Relaxed structures: β-In0.25Ga1.75O3/β-AlGaO3 on β-Al0.5In0.25Ga1.25O3(010)

Each layer is strained to the substrate's lattice, and an alloy is one ordered cell. In a superlattice, the layers' middles were held while the interfaces relaxed.

A superlattice of the two layers (Al14Ga39In3O84), relaxed in r2SCAN:
140
Lattice="5.814 0 0 -2.8527 11.9893 0 0 0 21.0867" pbc="T T T"
O 0.194 1.904 0.007
O 2.786 2.104 0.005
Al 2.983 4.074 0.014
O 0.185 9.918 0.003
O 2.769 10.03 0.001
O 1.518 0.012 1.431
Al 1.412 1.899 1.448
O 1.609 3.885 1.449
Ga 0.001 4.896 1.442
Ga 2.936 7.061 1.433
O 1.45 11.968 1.431
O 4.161 4.068 1.47
O -1.248 7.936 1.495
O 1.366 8.112 1.487
Al 1.558 10.082 1.456
Ga 4.384 1.081 2.904
O 0.219 1.934 2.911
O 2.778 2.104 2.915
Al 2.978 4.084 2.928
O 0.083 6.005 2.908
O 2.865 5.974 2.914
Al -0.019 7.902 2.925
O 0.184 9.883 2.918
O 2.744 10.065 2.919
Ga -1.417 10.903 2.907
O 1.511 0.018 4.381
Al 1.407 1.91 4.381
O 1.611 3.886 4.381
O 4.172 4.051 4.381
Ga 0.006 4.902 4.381
Ga 2.955 7.087 4.381
O -1.211 7.938 4.381
O 1.35 8.103 4.381
Al 1.554 10.08 4.381
O 1.45 11.972 4.381
Ga 4.382 1.093 5.841
O 0.215 1.944 5.841
O 2.776 2.108 5.841
Al 2.98 4.085 5.841
O 0.085 6.012 5.841
O 2.876 5.977 5.841
Al -0.019 7.904 5.841
O 0.185 9.881 5.841
O 2.746 10.046 5.841
Ga -1.42 10.897 5.841
Al 1.408 1.89 7.297
O 1.613 3.893 7.293
O 4.176 4.074 7.272
Ga 0.01 4.916 7.312
Ga 2.958 7.081 7.314
O -1.212 7.943 7.301
O 1.354 8.106 7.299
Al 1.553 10.079 7.302
O -1.342 11.987 7.318
O 1.443 11.96 7.3
O 0.181 1.901 8.719
O 2.788 2.099 8.725
Al 2.987 4.082 8.711
Ga 4.355 1.056 8.78
O 2.885 5.997 8.805
O 0.109 6.054 8.761
Al -0.008 7.93 8.756
O 0.186 9.884 8.765
O 2.732 10.041 8.778
Ga -1.43 10.867 8.778
O 1.576 3.895 10.128
O 4.281 4.027 10.057
Ga 0.035 4.956 10.224
Ga 2.956 7.156 10.248
O -1.21 7.974 10.207
O 1.36 8.136 10.214
Ga 1.341 1.856 10.258
Al 1.55 10.076 10.253
O -1.367 11.914 10.283
O 1.445 11.953 10.268
In 3.03 4.106 11.732
O 0.189 9.919 11.725
O 2.751 10.012 11.734
Ga 4.333 0.989 11.79
O 0.121 1.901 11.782
O 2.73 1.948 11.789
O 0.1 5.973 11.774
O 2.917 6.214 11.818
Ga -0.036 7.929 11.761
Ga -1.43 10.865 11.789
Ga 1.306 1.825 13.33
O 1.521 3.852 13.312
O 4.378 3.993 13.313
Ga 0.065 4.994 13.335
Ga 2.973 7.224 13.342
O -1.206 8.036 13.321
O 1.35 8.126 13.322
Ga 1.585 10.082 13.315
O -1.398 11.874 13.327
O 1.444 11.985 13.335
Ga 4.321 0.997 14.878
O 0.13 1.852 14.878
O 2.716 1.934 14.878
In 3.007 4.099 14.878
O 0.128 6.011 14.878
O 2.931 6.224 14.878
Ga -0.026 7.953 14.878
O 0.182 9.929 14.878
O 2.783 10 14.878
Ga -1.42 10.884 14.878
O 4.297 0.005 16.43
Ga 1.3 1.814 16.43
O 1.508 3.853 16.43
O 4.382 3.999 16.43
Ga 0.06 5.01 16.43
Ga 2.972 7.216 16.43
O -1.205 8.02 16.43
O 1.356 8.125 16.43
Ga 1.582 10.09 16.43
O -1.392 11.875 16.43
O 2.907 6.192 17.949
Ga 4.338 1.006 17.974
O 0.131 1.905 17.993
O 2.725 1.945 17.981
In 3.025 4.089 18.027
O 0.088 5.96 18.011
Ga -0.037 7.926 17.996
O 0.18 9.915 17.997
O 2.781 10.016 17.981
Ga -1.413 10.884 17.98
O 4.305 0.028 19.525
Ga 1.338 1.859 19.537
Ga 2.946 7.113 19.533
O -1.25 7.985 19.526
O 1.359 8.098 19.529
Ga 1.589 10.087 19.533
O -1.371 11.911 19.51
Ga 0.025 4.928 19.559
O 1.575 3.883 19.657
O 4.259 4.017 19.727
Ga 4.359 1.078 21.042
O 0.095 5.988 21.047
O 2.884 5.994 21.007
Ga -1.42 10.902 21.045
Ga -0.048 7.918 21.057
